Relaxed surfaces of Ca4P6O19 (P-1)

Miller indices refer to the conventional cell with roughly a = 6.9 Å, b = 9.2 Å, c = 12.8 Å, alpha = 109.7°, beta = 99.9°, gamma = 91.7°. A slab's termination, or an adsorbate's site, needn't be the most stable one. Unless it was free, the lattice is the bulk crystal's, which may come from another functional.

A (01-1) slab (16 Ca, 76 O and 24 P atoms), relaxed in r2SCAN:
116
Lattice="6.8719 0 0 2.4678 12.7886 0 0 0 35.0446" pbc="T T F"
O 7.391 7.675 7.578
P 7.085 7.983 8.963
O 5.905 9.102 9.056
O 4.439 11.067 9.071
Ca 2.286 10.643 9.543
O 6.952 11.386 9.529
P 5.7 10.544 9.65
O 6.375 6.739 9.7
O 8.188 8.5 9.882
O 2.522 12.673 10.661
O 7.164 3.495 10.91
Ca 4.691 0.553 11.075
O 2.379 0.972 11.071
O 5.25 5.104 11.218
P 5.765 6.594 11.176
O 5.56 10.328 11.236
O 4.554 7.443 11.307
O 3.083 9.828 11.49
O 4.755 2.77 11.614
P 1.103 0.372 11.655
P 5.946 3.724 11.764
Ca 2.331 7.584 11.784
O 6.913 6.769 12.146
Ca 2.189 3.137 12.164
P 4.291 10.352 12.221
O 4.064 11.885 12.519
O 0.515 1.313 12.676
O 7.195 12.406 13.07
O 6.339 3.943 13.23
O 2.514 5.281 13.382
O 4.692 9.711 13.483
O 1.987 8.24 13.85
O 7.484 10.256 14.271
O 2.285 2.508 14.419
Ca 6.907 5.9 14.354
P 7.472 11.825 14.399
O 4.476 6.468 14.546
P 3.215 5.636 14.7
Ca 6.834 1.95 14.799
P 8.044 8.898 14.93
O 8.67 12.286 15.167
O 4.64 1.946 15.256
O 6.798 8.116 15.325
O 6.15 12.083 15.296
P 3.414 2.757 15.377
O 3.807 4.275 15.368
Ca 4.396 8.649 15.386
O 2.216 6.182 15.708
O 6.911 4.112 16.025
O 2.089 9.238 16.109
O 4.559 10.789 16.66
O 0.887 0.98 16.785
P 5.806 11.609 16.759
O 2.848 2.59 16.884
Ca 2.413 11.396 17.263
O 6.979 10.969 17.434
P 6.746 4.494 17.457
O 5.709 5.727 17.464
O 3.109 0.169 17.581
P 2.071 1.401 17.588
O 4.306 7.714 17.61
Ca 2.001 7.287 17.782
O 5.97 3.305 18.161
O 1.059 4.916 18.259
P 5.48 7.075 18.285
O 6.727 7.894 18.384
O 2.324 9.445 18.936
O 1.907 1.783 19.019
O 9.069 12.502 19.337
O 5.01 1.62 19.676
P 5.403 3.138 19.667
O 5.135 6.601 19.749
Ca 6.889 10.035 19.658
O 4.487 10.567 19.719
O 4.178 3.95 19.789
O 2.615 6.398 19.878
P 3.241 9.786 20.115
Ca 1.984 3.946 20.246
P 5.603 0.26 20.345
O 6.81 12.216 20.499
O 6.532 3.387 20.625
P 3.814 6.859 20.645
Ca 4.379 12.784 20.69
O 3.801 8.428 20.774
O 2.426 10.444 21.195
O 6.593 8.973 21.561
O 6.304 0.614 21.662
O 2.479 1.952 21.815
O 4.091 6.278 21.974
O 1.431 4.583 22.369
O 7.221 6.799 22.525
P 6.995 8.332 22.824
Ca 6.628 2.758 22.881
O 4.373 11.915 22.899
P 2.872 2.171 23.281
Ca 8.954 11.1 23.261
O 4.063 3.126 23.431
P 7.715 5.524 23.389
O 8.202 8.855 23.555
O 6.731 11.241 23.738
O 3.568 0.792 23.827
O 5.725 8.356 23.808
P 5.52 12.09 23.869
O 6.438 4.924 23.973
Ca 4.127 5.342 23.969
O 1.653 2.401 24.134
O 1.891 6.011 24.383
O 3.097 10.184 25.163
O 4.91 11.945 25.345
P 5.586 8.14 25.395
O 4.333 7.298 25.516
Ca 2.127 8.041 25.502
O 6.846 7.617 25.973
O 5.381 9.582 25.988
P 4.2 10.701 26.081
O 3.894 11.009 27.467
